Relaxed structures from a DFT study of these cases:
- the reaction Zr* + 4 F* → Zr vacancy + ZrF4(g) at a top Zr atom (originally bonded to 6 F) on β-ZrF4(100)
- a top Zr atom (originally bonded to 6 F) carrying 1 hfac (the surface has 1 F fewer) on β-ZrF4(100)
- the etch reaction ZrF4(s) + Hhfac(g) → ZrF3(hfac)(g) + HF(g) of bulk ZrF4 (C2/c)
- the reaction Zr* + 4 F* + Hhfac(g) → Zr vacancy + ZrF3(hfac)(g) + HF(g) at a top Zr atom (originally bonded to 6 F) on β-ZrF4(100)
- the reaction Zr* + F* + Hhfac(g) → Zr(hfac)* + HF(g) at a top Zr atom (originally bonded to 6 F) on β-ZrF4(100)
- the reaction Zr(hfac)* + 3 F* → Zr vacancy + ZrF3(hfac)(g) at a top Zr atom (originally bonded to 6 F) on β-ZrF4(100)

They can include metastable forms and reference structures, such as a clean host or a free molecule. Learned potentials proposed many of the starting structures, and made any amorphous part.

A slab (C5F133HO2Zr32), relaxed in r2SCAN+rVV10 with the first 54 atoms held:
173
Lattice="12.5928 0 0 3.1541 12.1914 0 0 0 32.5" pbc="T T F"
F 8.293 0.229 6.013
F 3.203 1.425 6
F 3.574 6.325 6.014
F 11.076 7.521 6
F 10.513 4.226 6.604
F 6.764 6.041 6.618
F 5.794 10.322 6.604
F 14.638 12.137 6.618
F 1.495 4.386 6.896
F 9.369 10.482 6.896
F 5.878 0.895 7.079
F 13.751 6.991 7.079
F 4.005 3.724 7.285
F 11.879 9.819 7.285
Zr 4.113 1.719 7.613
Zr 2.83 5.574 7.57
Zr 11.987 7.815 7.613
Zr 10.704 11.67 7.57
F 10.845 2.102 8.087
F 6.126 8.197 8.088
F 8.74 5.354 8.188
F 4.021 11.45 8.188
F 11.486 5.972 8.32
F 6.767 12.068 8.32
F 4.787 5.819 8.4
F 12.66 11.915 8.4
Zr 11.532 0.152 8.48
Zr 10.416 4.125 8.471
Zr 6.812 6.248 8.48
Zr 5.697 10.221 8.471
F 7.436 0.999 9.049
F 2.662 2.151 9
F 2.717 7.094 9.049
F 10.536 8.247 9.001
F 0.376 1.393 9.327
F 5.309 2.244 9.284
F 8.855 3.015 9.265
F 12.305 3.808 9.312
F 6.688 4.335 9.289
F 8.249 7.488 9.327
F 13.182 8.34 9.285
F 4.135 9.111 9.265
F 7.586 9.904 9.312
F 14.561 10.431 9.289
F 2.225 4.56 9.396
F 10.1 10.656 9.396
F 10.72 0.757 10.428
Zr 7.088 2.545 10.386
Zr 1.327 2.974 10.4
F 10.132 5.055 10.414
F 6.001 6.853 10.428
Zr 2.369 8.641 10.386
Zr 9.201 9.069 10.4
F 5.413 11.15 10.414
F 6.211 0.956 11.447
F 14.084 7.047 11.437
F 9.707 7.287 11.448
F 1.829 1.193 11.454
F 8.642 1.645 11.489
F 3.092 3.342 11.499
F 8.03 4.054 11.458
F 13.392 4.642 11.539
F 3.919 7.738 11.488
F 10.963 9.44 11.494
F 3.309 10.152 11.46
F 8.667 10.743 11.537
F 12.281 2.46 11.569
F 5.626 3.475 11.562
F 7.564 8.554 11.564
F 13.495 9.574 11.55
Zr 9.38 5.388 12.342
Zr 4.661 11.486 12.347
F 12.21 0.096 12.371
Zr 10.608 1.463 12.368
F 10.289 3.484 12.394
F 7.492 6.192 12.363
Zr 5.883 7.561 12.366
F 5.574 9.584 12.377
F 12.961 11.78 12.746
F 5.093 5.683 12.751
F 11.387 5.679 12.773
F 6.663 11.783 12.783
F 2.69 5.18 13.134
F 12.473 7.884 13.135
F 10.56 11.268 13.132
F 4.609 1.788 13.163
Zr 4.303 3.819 13.179
Zr 13.402 5.993 13.151
Zr 12.174 9.912 13.173
Zr 8.679 12.081 13.157
F 1.493 0.657 13.981
F 6.911 1.245 13.981
F 9.296 1.774 13.977
F 13.083 4.051 14.037
F 8.607 4.325 14.019
F 9.378 6.745 13.958
F 2.179 7.362 13.97
F 4.573 7.886 13.976
F 10.537 8.933 14.045
F 8.361 10.138 14.027
F 3.914 10.423 14.017
F 11.804 1.854 14.099
F 2.666 2.846 14.051
F 6.221 3.64 14.085
F 7.081 7.962 14.071
F 14.089 9.746 14.058
F 4.869 0.182 15.1
Zr 0.974 2.326 15.142
Zr 7.823 2.708 15.124
F 4.175 4.63 15.109
F 12.737 6.306 15.083
Zr 8.845 8.401 15.12
Zr 3.091 8.827 15.131
F 12.032 10.701 15.116
F 9.608 3.173 16.08
F 4.865 9.223 16.144
F 8.263 0.932 16.238
F 2.624 1.479 16.228
F 6.076 2.194 16.216
F 1.898 3.91 16.243
F 8.064 6.766 16.197
F 3.49 7.037 16.213
F 10.465 7.555 16.212
F 13.929 8.32 16.233
F 9.739 9.991 16.246
F 0.272 0.679 16.312
F 15.261 10.395 16.416
F 12.196 3.056 16.477
F 7.401 4.217 16.537
F 7.442 9.142 16.457
Zr 4.498 1.122 17.047
F 11.446 5.341 17.043
Zr 12.354 7.207 17.035
Zr 3.342 5.14 17.054
Zr 11.2 11.206 17.061
F 5.399 5.712 17.223
F 6.758 11.45 17.157
F 4.123 3.213 17.335
F 13.248 11.632 17.287
F 14.059 6.045 17.424
F 11.934 9.261 17.361
F 9.363 12.153 17.43
Zr 10.647 3.59 17.91
Zr 7.325 5.747 17.906
Zr 6.007 9.599 17.935
Zr 15.179 11.872 17.914
F 4.492 11.097 18.098
F 11.189 1.536 18.155
F 9.28 5.33 18.202
F 7.006 7.67 18.443
F 9.025 2.865 18.643
F 4.567 8.554 18.681
F 4.302 1.137 18.913
F 3.449 5.197 18.926
F 12.003 7.133 18.88
F 11.273 11.259 18.941
O 14.661 10.23 19.143
F 11.702 3.933 19.437
F 2.052 7.621 19.51
F 6.856 4.983 19.555
F 6.788 10.177 19.557
O 0.09 0.339 19.799
C 2.625 9.801 20.198
C 2.228 8.373 20.592
C 3.684 11.875 20.795
C 3.463 10.529 21.037
F 2.397 1.051 21.144
F 13.664 8.422 21.268
F 3.149 7.805 21.368
C 1.344 0.535 21.776
H 3.884 10.062 21.912
F 0.587 1.533 22.238
F 4.932 12.005 22.814

A slab (C5F133HO2Zr32), relaxed in r2SCAN+rVV10 with the first 54 atoms held:
173
Lattice="12.5928 0 0 3.1541 12.1914 0 0 0 32.5" pbc="T T F"
F 8.293 0.229 6.013
F 3.203 1.425 6
F 3.574 6.325 6.014
F 11.076 7.521 6
F 10.513 4.226 6.604
F 6.764 6.041 6.618
F 5.794 10.322 6.604
F 14.638 12.137 6.618
F 1.495 4.386 6.896
F 9.369 10.482 6.896
F 5.878 0.895 7.079
F 13.751 6.991 7.079
F 4.005 3.724 7.285
F 11.879 9.819 7.285
Zr 4.113 1.719 7.613
Zr 2.83 5.574 7.57
Zr 11.987 7.815 7.613
Zr 10.704 11.67 7.57
F 10.845 2.102 8.087
F 6.126 8.197 8.088
F 8.74 5.354 8.188
F 4.021 11.45 8.188
F 11.486 5.972 8.32
F 6.767 12.068 8.32
F 4.787 5.819 8.4
F 12.66 11.915 8.4
Zr 11.532 0.152 8.48
Zr 10.416 4.125 8.471
Zr 6.812 6.248 8.48
Zr 5.697 10.221 8.471
F 7.436 0.999 9.049
F 2.662 2.151 9
F 2.717 7.094 9.049
F 10.536 8.247 9.001
F 0.376 1.393 9.327
F 5.309 2.244 9.284
F 8.855 3.015 9.265
F 12.305 3.808 9.312
F 6.688 4.335 9.289
F 8.249 7.488 9.327
F 13.182 8.34 9.285
F 4.135 9.111 9.265
F 7.586 9.904 9.312
F 14.561 10.431 9.289
F 2.225 4.56 9.396
F 10.1 10.656 9.396
F 10.72 0.757 10.428
Zr 7.088 2.545 10.386
Zr 1.327 2.974 10.4
F 10.132 5.055 10.414
F 6.001 6.853 10.428
Zr 2.369 8.641 10.386
Zr 9.201 9.069 10.4
F 5.413 11.15 10.414
F 6.204 0.955 11.436
F 1.832 1.197 11.445
F 14.076 7.054 11.442
F 9.706 7.281 11.448
F 8.639 1.644 11.51
F 3.093 3.345 11.5
F 8.029 4.048 11.478
F 13.397 4.645 11.54
F 3.919 7.733 11.48
F 10.967 9.434 11.481
F 13.494 9.581 11.548
F 3.311 10.145 11.463
F 8.666 10.739 11.535
F 12.278 2.462 11.561
F 5.622 3.474 11.553
F 7.568 8.549 11.566
Zr 9.383 5.389 12.348
Zr 4.663 11.487 12.342
F 12.211 0.094 12.354
Zr 10.61 1.464 12.37
F 10.29 3.485 12.388
F 7.493 6.184 12.375
Zr 5.884 7.562 12.364
F 5.578 9.585 12.376
F 5.097 5.682 12.746
F 11.389 5.681 12.779
F 6.67 11.788 12.767
F 12.958 11.796 12.773
F 2.698 5.19 13.134
F 10.559 11.273 13.112
F 4.614 1.793 13.168
Zr 4.303 3.822 13.175
Zr 13.406 5.992 13.158
F 12.471 7.884 13.158
Zr 12.172 9.91 13.164
Zr 8.681 12.083 13.15
F 6.931 1.263 13.948
F 1.51 0.663 13.956
F 9.335 1.82 14.037
F 13.09 4.056 14.029
F 9.376 6.743 13.959
F 2.171 7.369 13.969
F 4.565 7.882 13.956
F 10.509 8.931 14.008
F 8.349 10.145 14.028
F 3.916 10.435 14.015
F 11.82 1.856 14.067
F 2.67 2.858 14.05
F 6.239 3.647 14.059
F 8.668 4.317 14.081
F 7.079 7.963 14.074
F 14.096 9.76 14.053
F 4.892 0.182 15.093
Zr 0.979 2.316 15.135
Zr 7.804 2.71 15.123
F 4.184 4.625 15.111
F 12.745 6.288 15.108
Zr 8.845 8.41 15.119
Zr 3.101 8.837 15.125
F 12 10.658 15.089
F 4.891 9.208 16.096
F 8.22 0.911 16.202
F 2.634 1.486 16.203
F 6.07 2.179 16.208
F 8.088 6.763 16.191
F 3.47 7.03 16.185
F 10.492 7.549 16.197
F 13.918 8.346 16.216
F 9.742 9.986 16.247
F 0.27 0.701 16.26
F 1.875 3.918 16.26
F 9.464 3.117 16.401
F 12.15 3.067 16.409
F 7.294 4.264 16.455
F 7.445 9.128 16.469
F 2.702 10.361 16.463
Zr 4.486 1.099 17.049
Zr 3.334 5.136 17.05
Zr 12.374 7.241 17.031
Zr 11.221 11.211 17.053
F 6.727 11.451 17.123
F 13.265 11.588 17.102
F 11.495 5.353 17.152
F 4.13 3.208 17.312
F 5.361 5.76 17.255
F 11.926 9.273 17.386
F 14.082 6.092 17.459
F 9.349 12.148 17.458
Zr 7.303 5.747 17.874
Zr 5.985 9.578 17.936
Zr 15.168 11.88 17.922
F 10.945 1.503 18.007
Zr 10.763 3.587 17.975
F 9.239 5.186 18.111
F 4.464 11.015 18.108
F 7.062 7.64 18.472
F 4.6 8.436 18.603
F 4.196 1.142 18.909
F 3.397 5.105 18.929
F 12.065 7.197 18.887
F 11.357 11.385 18.918
O 12.424 3.761 19.195
O 0.485 1.005 19.258
F 6.863 4.817 19.448
F 14.519 10.874 19.375
F 9.784 3.184 19.546
F 6.873 10.148 19.502
C 13.002 3.705 20.328
C 0.948 1.311 20.379
F 13.802 5.913 20.532
F 4.381 11.177 20.81
C 1.005 2.605 20.911
C 12.989 5.032 21.109
F 11.745 5.522 21.114
C 1.489 0.19 21.299
F 2.809 0.328 21.444
H 1.456 2.731 21.883
F 13.379 4.869 22.377
F 0.922 0.287 22.511

A slab (C5F133HO2Zr32), relaxed in r2SCAN+rVV10 with the first 54 atoms held:
173
Lattice="12.5928 0 0 3.1541 12.1914 0 0 0 32.5" pbc="T T F"
F 8.293 0.229 6.013
F 3.203 1.425 6
F 3.574 6.325 6.014
F 11.076 7.521 6
F 10.513 4.226 6.604
F 6.764 6.041 6.618
F 5.794 10.322 6.604
F 14.638 12.137 6.618
F 1.495 4.386 6.896
F 9.369 10.482 6.896
F 5.878 0.895 7.079
F 13.751 6.991 7.079
F 4.005 3.724 7.285
F 11.879 9.819 7.285
Zr 4.113 1.719 7.613
Zr 2.83 5.574 7.57
Zr 11.987 7.815 7.613
Zr 10.704 11.67 7.57
F 10.845 2.102 8.087
F 6.126 8.197 8.088
F 8.74 5.354 8.188
F 4.021 11.45 8.188
F 11.486 5.972 8.32
F 6.767 12.068 8.32
F 4.787 5.819 8.4
F 12.66 11.915 8.4
Zr 11.532 0.152 8.48
Zr 10.416 4.125 8.471
Zr 6.812 6.248 8.48
Zr 5.697 10.221 8.471
F 7.436 0.999 9.049
F 2.662 2.151 9
F 2.717 7.094 9.049
F 10.536 8.247 9.001
F 0.376 1.393 9.327
F 5.309 2.244 9.284
F 8.855 3.015 9.265
F 12.305 3.808 9.312
F 6.688 4.335 9.289
F 8.249 7.488 9.327
F 13.182 8.34 9.285
F 4.135 9.111 9.265
F 7.586 9.904 9.312
F 14.561 10.431 9.289
F 2.225 4.56 9.396
F 10.1 10.656 9.396
F 10.72 0.757 10.428
Zr 7.088 2.545 10.386
Zr 1.327 2.974 10.4
F 10.132 5.055 10.414
F 6.001 6.853 10.428
Zr 2.369 8.641 10.386
Zr 9.201 9.069 10.4
F 5.413 11.15 10.414
F 6.208 0.958 11.443
F 14.075 7.044 11.43
F 9.711 7.287 11.444
F 1.832 1.193 11.461
F 8.641 1.644 11.486
F 3.092 3.353 11.493
F 8.03 4.054 11.457
F 13.4 4.637 11.549
F 3.916 7.732 11.495
F 10.964 9.44 11.491
F 13.495 9.572 11.546
F 3.309 10.144 11.477
F 8.664 10.744 11.533
F 12.285 2.457 11.57
F 5.62 3.478 11.554
F 7.569 8.55 11.564
Zr 9.382 5.391 12.338
F 12.212 0.089 12.373
Zr 10.611 1.464 12.365
F 10.293 3.485 12.386
F 7.491 6.19 12.36
Zr 5.883 7.559 12.368
F 5.578 9.58 12.361
Zr 4.664 11.483 12.353
F 12.96 11.783 12.735
F 5.087 5.686 12.773
F 11.39 5.681 12.774
F 6.661 11.781 12.79
F 12.469 7.886 13.144
F 10.563 11.273 13.122
F 4.602 1.787 13.157
Zr 4.294 3.81 13.175
F 2.692 5.187 13.166
Zr 13.402 5.994 13.156
Zr 12.179 9.916 13.166
Zr 8.682 12.083 13.152
F 2.175 7.401 13.928
F 1.477 0.638 13.997
F 6.91 1.248 13.972
F 9.296 1.779 13.966
F 2.63 2.835 14.021
F 8.615 4.338 14.008
F 9.385 6.756 13.951
F 4.595 7.906 13.998
F 10.538 8.942 14.038
F 8.364 10.147 14.02
F 11.799 1.846 14.099
F 6.234 3.644 14.05
F 13.072 4.058 14.05
F 7.092 7.966 14.062
F 14.101 9.769 14.05
F 3.974 10.402 14.056
F 4.877 0.197 15.091
Zr 7.825 2.717 15.104
F 4.174 4.534 15.126
F 12.765 6.309 15.1
Zr 8.855 8.412 15.112
Zr 3.083 8.828 15.133
F 12.035 10.701 15.103
Zr 0.958 2.316 15.155
F 9.599 3.205 16.058
F 3.429 6.95 16.113
F 8.259 0.956 16.221
F 2.658 1.485 16.203
F 6.056 2.243 16.198
F 8.085 6.789 16.191
F 10.479 7.561 16.212
F 13.937 8.329 16.243
F 9.734 9.995 16.246
F 1.89 3.88 16.269
F 0.283 0.717 16.378
F 4.788 9.021 16.358
F 7.409 9.178 16.406
F 2.701 10.411 16.382
F 12.164 3.094 16.453
F 7.398 4.237 16.497
Zr 4.514 1.15 17.038
Zr 3.335 5.124 17.047
Zr 12.364 7.217 17.046
Zr 11.209 11.221 17.047
F 11.447 5.372 17.123
F 5.39 5.699 17.135
F 6.802 11.447 17.111
F 13.232 11.636 17.297
F 4.112 3.222 17.428
F 14.07 6.04 17.435
F 11.927 9.268 17.361
F 9.369 12.188 17.385
Zr 10.622 3.572 17.913
Zr 7.302 5.748 17.863
Zr 6.061 9.685 17.933
F 4.572 11.118 18.03
Zr 15.185 11.856 17.988
F 11.139 1.55 18.123
F 9.244 5.346 18.208
F 6.867 7.676 18.305
F 8.959 2.882 18.596
F 4.292 1.091 18.901
F 3.511 5.394 18.906
F 12.223 7.201 18.922
F 11.185 11.268 18.923
O 14.686 10.091 19.038
O 4.622 8.766 19.207
F 7.104 10.146 19.43
F 11.627 3.939 19.467
F 6.768 5.05 19.522
F 12.613 0.228 19.701
C 14.632 9.694 20.24
C 4.195 8.522 20.368
F 12.325 9.465 20.65
F 13.18 11.461 20.771
F 6.379 7.746 20.918
C 2.963 8.895 20.896
C 13.394 10.168 21.026
C 5.112 7.716 21.321
F 4.701 6.446 21.359
H 2.75 8.615 21.916
F 13.55 10.021 22.345
F 5.055 8.213 22.563

A slab (C5F133HO2Zr32), relaxed in r2SCAN+rVV10 with the first 54 atoms held:
173
Lattice="12.5928 0 0 3.1541 12.1914 0 0 0 32.5" pbc="T T F"
F 8.293 0.229 6.013
F 3.203 1.425 6
F 3.574 6.325 6.014
F 11.076 7.521 6
F 10.513 4.226 6.604
F 6.764 6.041 6.618
F 5.794 10.322 6.604
F 14.638 12.137 6.618
F 1.495 4.386 6.896
F 9.369 10.482 6.896
F 5.878 0.895 7.079
F 13.751 6.991 7.079
F 4.005 3.724 7.285
F 11.879 9.819 7.285
Zr 4.113 1.719 7.613
Zr 2.83 5.574 7.57
Zr 11.987 7.815 7.613
Zr 10.704 11.67 7.57
F 10.845 2.102 8.087
F 6.126 8.197 8.088
F 8.74 5.354 8.188
F 4.021 11.45 8.188
F 11.486 5.972 8.32
F 6.767 12.068 8.32
F 4.787 5.819 8.4
F 12.66 11.915 8.4
Zr 11.532 0.152 8.48
Zr 10.416 4.125 8.471
Zr 6.812 6.248 8.48
Zr 5.697 10.221 8.471
F 7.436 0.999 9.049
F 2.662 2.151 9
F 2.717 7.094 9.049
F 10.536 8.247 9.001
F 0.376 1.393 9.327
F 5.309 2.244 9.284
F 8.855 3.015 9.265
F 12.305 3.808 9.312
F 6.688 4.335 9.289
F 8.249 7.488 9.327
F 13.182 8.34 9.285
F 4.135 9.111 9.265
F 7.586 9.904 9.312
F 14.561 10.431 9.289
F 2.225 4.56 9.396
F 10.1 10.656 9.396
F 10.72 0.757 10.428
Zr 7.088 2.545 10.386
Zr 1.327 2.974 10.4
F 10.132 5.055 10.414
F 6.001 6.853 10.428
Zr 2.369 8.641 10.386
Zr 9.201 9.069 10.4
F 5.413 11.15 10.414
F 6.18 0.965 11.433
F 14.077 7.043 11.423
F 9.712 7.29 11.444
F 1.834 1.194 11.461
F 8.633 1.627 11.487
F 3.11 3.362 11.469
F 8.037 4.036 11.463
F 3.915 7.732 11.511
F 10.963 9.447 11.497
F 3.314 10.14 11.471
F 8.661 10.753 11.515
F 12.283 2.455 11.57
F 5.626 3.472 11.571
F 13.407 4.634 11.554
F 7.566 8.552 11.559
F 13.504 9.575 11.559
Zr 9.383 5.39 12.339
F 7.493 6.179 12.327
F 12.208 0.083 12.358
Zr 10.602 1.461 12.36
F 10.293 3.483 12.388
Zr 5.884 7.555 12.367
F 5.58 9.576 12.368
Zr 4.661 11.477 12.354
F 5.09 5.69 12.793
F 11.392 5.689 12.763
F 6.661 11.786 12.796
F 12.967 11.783 12.757
F 12.467 7.888 13.127
F 10.567 11.281 13.12
Zr 8.687 12.081 13.135
F 4.588 1.791 13.216
Zr 4.285 3.814 13.178
F 2.697 5.211 13.158
Zr 13.405 6.008 13.15
Zr 12.182 9.918 13.183
F 6.921 1.28 13.918
F 2.548 2.863 13.908
F 9.382 6.748 13.949
F 2.19 7.417 13.932
F 1.458 0.622 13.986
F 9.3 1.785 13.976
F 8.615 4.334 14.018
F 4.621 7.908 14.049
F 7.102 7.921 14.034
F 10.544 8.949 14.043
F 8.368 10.126 13.971
F 11.794 1.834 14.084
F 6.224 3.668 14.065
F 13.031 4.096 14.053
F 14.079 9.747 14.096
F 3.967 10.371 14.055
F 4.973 0.15 15.095
Zr 0.95 2.334 15.104
Zr 7.804 2.716 15.099
F 4.128 4.471 15.146
F 12.786 6.356 15.096
Zr 8.841 8.416 15.104
F 12.008 10.711 15.125
Zr 3.101 8.802 15.171
F 2.708 1.546 16.044
F 9.552 3.172 16.101
F 3.427 6.882 16.123
F 8.233 0.921 16.219
F 6.064 2.213 16.188
F 8.098 6.793 16.221
F 10.482 7.577 16.179
F 1.846 3.881 16.261
F 13.985 8.338 16.316
F 7.337 9.156 16.279
F 9.696 10 16.26
F 15.293 10.504 16.305
F 0.357 0.747 16.381
F 12.127 3.081 16.394
F 7.351 4.248 16.504
F 4.71 9.03 16.523
F 6.625 11.498 16.905
Zr 4.486 1.116 16.994
F 11.425 5.361 17.017
Zr 12.341 7.219 17.04
Zr 3.28 5.069 17.103
Zr 11.169 11.21 17.068
F 5.309 5.6 17.318
F 13.237 11.606 17.308
F 4.11 3.149 17.395
F 11.925 9.272 17.354
F 14.02 6.043 17.484
F 9.342 12.187 17.452
Zr 10.645 3.599 17.892
Zr 7.286 5.764 17.869
Zr 15.176 11.862 17.896
Zr 6.156 9.766 17.964
F 11.203 1.545 18.095
F 4.525 11.227 18.143
F 9.241 5.317 18.16
F 6.727 7.663 18.262
F 9.061 2.864 18.694
F 4.075 0.958 18.828
F 7.818 10.115 18.808
F 11.91 7.144 18.868
F 3.363 7.634 18.875
O 14.836 10 18.896
F 11.261 11.274 18.946
F 3.267 4.971 18.98
F 11.772 3.931 19.371
F 6.919 5.148 19.604
F 5.309 9.325 19.626
O 12.296 0.177 19.908
C 2.814 8.038 20.044
C 2.688 9.568 19.999
F 14.199 7.483 20.14
F 3.567 7.608 21.044
C 3.081 11.713 20.976
C 3.042 10.338 21.101
F 1.372 1.138 21.873
H 3.347 9.864 22.02
C 0.292 0.412 22.168
F 11.873 1.242 22.434
F 3.703 11.882 23.263
